Relaxed crystal structures

BaCaSn2Sb4 (I4/mmm), relaxed in r2SCAN:
{"group": "I4/mmm", "cell": {"a": 8.698, "c": 6.532}, "sites": [["Ba", "2a", 0, 0, 0], ["Ca", "2b", 0, 0, 0.5], ["Sn", "4d", 0, 0.5, 0.25], ["Sb", "8f", 0.25, 0.25, 0.25]]}

BaCaSn2Sb4 (Pm), relaxed in r2SCAN:
{"group": "Pm", "cell": {"a": 4.296, "b": 4.681, "c": 13.654, "beta": 99.53}, "sites": [["Sb", "1a", 0.71, 0, 0], ["Sb", "1b", 0.2755, 0.5, 0.0124], ["Ba", "1a", 0.3363, 0, 0.2152], ["Sb", "1b", 0.8991, 0.5, 0.336], ["Sn", "1b", 0.4705, 0.5, 0.4719], ["Sn", "1a", 0.5398, 0, 0.5955], ["Sb", "1a", 0.1132, 0, 0.7349], ["Ca", "1b", 0.6643, 0.5, 0.8244]]}

BaCaSn2Sb4 (P4/mcc), relaxed in r2SCAN:
{"group": "P4/mcc", "cell": {"a": 8.335, "c": 7.305}, "sites": [["Ca", "2a", 0, 0, 0.25], ["Ba", "2c", 0.5, 0.5, 0.25], ["Sn", "4f", 0, 0.5, 0.25], ["Sb", "8m", 0.1797, 0.3015, 0]]}

BaCaSn2Sb4 (Cm), relaxed in r2SCAN:
{"group": "Cm", "cell": {"a": 26.656, "b": 4.266, "c": 4.805, "beta": 91.6}, "sites": [["Sb", "2a", 0, 0, 0.71], ["Sb", "2a", -0.0114, 0.5, 0.3033], ["Ba", "2a", 0.1, 0, 0.2347], ["Sb", "2a", 0.1579, 0.5, 0.7427], ["Sn", "2a", 0.2274, 0, 0.7491], ["Sn", "2a", 0.2877, 0, 0.2585], ["Sb", "2a", 0.3588, 0.5, 0.2753], ["Ca", "2a", 0.4022, 0, 0.7844]]}

BaCaSn2Sb4 (P21/m), relaxed in r2SCAN:
{"group": "P2_1/m", "cell": {"a": 4.835, "b": 4.328, "c": 25.878, "beta": 89.37}, "sites": [["Sb", "2e", -0.0525, 0.25, 0.038], ["Ca", "2e", 0.4346, 0.75, 0.0723], ["Sb", "2e", 0.5245, 0.25, 0.174], ["Sb", "2e", 0.9206, 0.75, 0.1609], ["Ba", "2e", 0.0091, 0.25, 0.2765], ["Sb", "2e", 0.5067, 0.75, 0.3337], ["Sn", "2e", 0.5049, 0.25, 0.4051], ["Sn", "2e", 0.0016, 0.25, 0.4657]]}

BaCaSn2Sb4 (P21/m), relaxed in r2SCAN:
{"group": "P2_1/m", "cell": {"a": 4.779, "b": 4.458, "c": 125.919, "beta": 88.93}, "sites": [["Sb", "2e", 0.9593, 0.25, 0.0079], ["Ca", "2e", 0.4499, 0.75, 0.0141], ["Sb", "2e", 0.9283, 0.75, 0.0323], ["Sb", "2e", 0.5357, 0.25, 0.0354], ["Ca", "2e", 0.0141, 0.25, 0.0535], ["Sb", "2e", 0.5048, 0.75, 0.0598], ["Sb", "2e", 0.4231, 0.25, 0.0755], ["Ca", "2e", 0.9139, 0.75, 0.0817], ["Sb", "2e", 0.3924, 0.75, 0.0999], ["Sb", "2e", -0.0005, 0.25, 0.103], ["Ca", "2e", 0.4776, 0.25, 0.1212], ["Sb", "2e", -0.0297, 0.75, 0.1273], ["Sb", "2e", 0.8969, 0.25, 0.143], ["Ca", "2e", 0.3878, 0.75, 0.1496], ["Sb", "2e", 0.8666, 0.75, 0.1679], ["Sb", "2e", 0.4736, 0.25, 0.1703], ["Ba", "2e", -0.0445, 0.25, 0.1913], ["Sb", "2e", 0.4515, 0.75, 0.2016], ["Sb", "2e", 0.449, 0.25, 0.2156], ["Ba", "2e", 0.9453, 0.75, 0.2264], ["Sb", "2e", 0.4256, 0.75, 0.2473], ["Sb", "2e", 1.0326, 0.25, 0.2493], ["Ba", "2e", 0.5127, 0.25, 0.2703], ["Sb", "2e", 1.0089, 0.75, 0.2809], ["Sb", "2e", 1.006, 0.25, 0.2949], ["Ba", "2e", 0.5023, 0.75, 0.3056], ["Sb", "2e", 0.9825, 0.75, 0.3265], ["Sb", "2e", 0.589, 0.25, 0.3285], ["Ba", "2e", 1.0687, 0.25, 0.3497], ["Sb", "2e", 0.564, 0.75, 0.3614], ["Sn", "2e", 0.559, 0.25, 0.3757], ["Sn", "2e", 1.053, 0.25, 0.3883], ["Sn", "2e", 1.0467, 0.75, 0.402], ["Sn", "2e", 0.5405, 0.75, 0.4145], ["Sn", "2e", 0.5341, 0.25, 0.4282], ["Sn", "2e", 1.0281, 0.25, 0.4407], ["Sn", "2e", 1.0217, 0.75, 0.4544], ["Sn", "2e", 0.5156, 0.75, 0.4669], ["Sn", "2e", 0.5092, 0.25, 0.4806], ["Sn", "2e", 1.0032, 0.25, 0.4932]]}

BaCaSn2Sb4 (P21/m), relaxed in r2SCAN:
{"group": "P2_1/m", "cell": {"a": 8.822, "b": 4.389, "c": 14.042, "beta": 94.64}, "sites": [["Ba", "2e", 0.9625, 0.75, 0.249], ["Ca", "2e", 0.6886, 0.75, 0.92], ["Sn", "2e", 0.6298, 0.25, 0.5613], ["Sn", "2e", 0.5968, 0.25, 0.2663], ["Sb", "2e", 0.9071, 0.25, 0.0363], ["Sb", "2e", 0.2777, 0.25, 0.3069], ["Sb", "2e", 0.5856, 0.75, 0.1287], ["Sb", "2e", 0.9091, 0.25, 0.4565]]}

BaCaSn2Sb4 (P21/m), relaxed in r2SCAN:
{"group": "P2_1/m", "cell": {"a": 4.804, "b": 4.266, "c": 26.673, "beta": 89.74}, "sites": [["Sb", "2e", 0.797, 0.75, 0.9941], ["Ca", "2e", 0.7099, 0.25, 0.0931], ["Sb", "2e", 0.2105, 0.75, 0.1354], ["Sn", "2e", 0.2127, 0.25, 0.2068], ["Sn", "2e", 0.7115, 0.25, 0.2671], ["Sb", "2e", 0.712, 0.75, 0.3363], ["Ba", "2e", 0.2119, 0.25, 0.3954], ["Sb", "2e", 0.2981, 0.75, 0.5054]]}

BaCaSn2Sb4 (Cmme), relaxed in r2SCAN:
{"group": "Cmme", "cell": {"a": 7.321, "b": 11.827, "c": 11.787}, "sites": [["Ba", "4a", 0.25, 0, 0], ["Ca", "4b", 0.25, 0, 0.5], ["Sn", "8n", 0.2493, 0.25, 0.2564], ["Sb", "4g", 0, 0.25, 0.5572], ["Sb", "4g", 0, 0.25, 0.9328], ["Sb", "8m", 0, 0.0609, 0.2614]]}

BaCaSn2Sb4 (Pmc21), relaxed in r2SCAN:
{"group": "Pmc2_1", "cell": {"a": 4.543, "b": 23.023, "c": 10.093}, "sites": [["Ba", "2a", 0, 0.0134, 0], ["Ba", "2a", 0, 0.2405, 0.0654], ["Ca", "2a", 0, 0.1387, 0.7076], ["Ca", "2b", 0.5, 0.382, 0.5795], ["Sn", "2a", 0, 0.4055, 0.1053], ["Sn", "2b", 0.5, 0.0948, 0.2151], ["Sn", "2b", 0.5, 0.2694, 0.3233], ["Sn", "2b", 0.5, 0.4964, 0.8633], ["Sb", "2a", 0, 0.143, 0.3596], ["Sb", "2a", 0, 0.2894, 0.7234], ["Sb", "2a", 0, 0.351, 0.3559], ["Sb", "2a", 0, 0.476, 0.6773], ["Sb", "2b", 0.5, 0.036, 0.7511], ["Sb", "2b", 0.5, 0.1443, 0.9389], ["Sb", "2b", 0.5, 0.232, 0.5933], ["Sb", "2b", 0.5, 0.3726, 0.944]]}
